Relaxed point defects in Mn3Li4Ti5O16 (P21)

Each is one defect in a periodic cell, named by the atoms that it adds and removes. Nearby atoms may have rearranged, and its site needn't be the most stable one. Unless it was free, the lattice is the bulk crystal's, which may come from another functional.

One O vacancy (Li16Mn12O63Ti20), relaxed in r2SCAN+U:
111
Lattice="-0.0048 8.3882 -8.4055 0 -16.7765 0 -8.4279 -16.7765 8.4007" pbc="T T T"
Ti -1.007 -7.424 -7.373
Ti -0.98 0.943 -7.325
O -1.04 -0.931 -7.164
O -1.083 -9.316 -7.12
Mn -0.041 -4.16 -6.314
Mn -0.016 4.23 -6.282
Li -3.126 -11.504 -5.255
O -0.981 -7.495 -5.344
O -0.938 0.887 -5.342
Mn -1.037 -9.423 -5.24
Mn -1.04 -1.083 -5.246
O -1.067 -11.299 -5.102
O -2.978 -9.453 -5.077
O -1.076 -2.998 -5.06
O -3.196 -1.119 -5.037
Li -2.082 -6.305 -4.2
Li -2.086 2.053 -4.219
O -1.148 -9.532 -3.294
O -1.172 -1.189 -3.266
O -0.87 -13.475 -3.203
Ti -3.228 -9.408 -3.2
Ti -3.289 -1.031 -3.22
Ti -1.084 -11.619 -3.147
O -2.98 -11.388 -3.133
Li -5.302 -7.276 -3.119
O -0.891 -5.106 -3.072
Ti -1.146 -3.236 -3.141
O -3.003 -3.037 -3.101
O -5.148 -17.859 -2.985
O -3.152 -15.878 -2.982
O -5.074 -9.444 -2.993
O -3.123 -7.476 -2.973
Mn -0.068 0.133 -2.205
Mn -4.255 -12.576 -2.111
Mn -4.271 -4.206 -2.071
O -0.882 -11.501 -1.214
O -0.881 -3.138 -1.153
O -7.217 -17.979 -1.059
Ti -5.332 -17.774 -1.065
O -3.309 -17.709 -1.137
Ti -3.211 -15.719 -1.118
Li -1.031 -13.679 -1.079
O -7.243 -9.409 -1.059
O -3.271 -9.323 -1.14
Ti -3.116 -7.263 -1.111
O -5.153 -15.89 -1.021
O -5.477 -11.406 -0.983
Ti -5.199 -9.304 -1.037
O -5.098 -7.476 -1.017
Li -1.243 -5.168 -1.014
O -5.393 -19.808 -0.912
O -1.234 -15.75 -0.858
O -3.176 -13.803 -0.915
O -1.186 -7.316 -0.863
O -3.166 -5.399 -0.887
Li -6.343 -23.041 -0.002
Li -2.148 -18.86 0.029
Li -2.085 -10.476 0.011
Li -6.06 -14.965 0.349
O -7.266 -11.582 0.788
O -7.227 -19.949 0.867
O -5.281 -18 0.926
O -3.076 -15.603 0.944
O -5.311 -9.612 0.885
O -3.032 -7.234 0.943
O -3.343 -11.694 0.978
O -3.312 -20.095 1.059
Ti -5.242 -19.895 1.133
Li -7.384 -17.877 1.095
O -1.24 -13.785 1.055
Ti -3.1 -13.561 1.054
Ti -5.272 -11.539 1.084
Li -7.39 -9.407 1.149
O -1.231 -5.374 1.069
Ti -3.103 -5.187 1.139
O -7.577 -24.118 1.191
O -5.148 -21.92 1.179
O -7.547 -15.698 1.21
O -5.169 -13.517 1.153
Mn -4.188 -16.804 2.123
Mn -4.222 -8.397 2.088
O -5.331 -11.655 2.937
O -3.343 -22.061 3.045
O -5.29 -20.077 3.003
O -3.332 -13.603 3.014
Ti -7.346 -24.178 3.137
O -7.255 -22.159 3.129
O -5.405 -15.535 3.112
Li -3.163 -11.49 3.128
O -7.571 -26.061 3.178
O -5.462 -24.002 3.16
Ti -5.233 -22.009 3.179
O -7.308 -17.634 3.218
Ti -7.305 -15.859 3.163
Ti -5.191 -13.589 3.192
O -7.263 -13.691 3.301
Li -6.358 -27.278 4.202
Li -6.295 -18.914 4.242
O -7.394 -23.898 5.094
O -5.488 -22.032 5.103
O -7.329 -15.471 5.104
O -5.451 -13.614 5.087
Mn -7.424 -22.008 5.186
Mn -7.382 -13.595 5.227
O -7.473 -28.451 5.34
Li -5.348 -24.08 5.279
O -7.461 -20.104 5.476
Mn -8.413 -25.138 6.29
O -7.369 -30.271 7.119
Ti -7.449 -28.378 7.386
Ti -7.483 -19.585 7.356
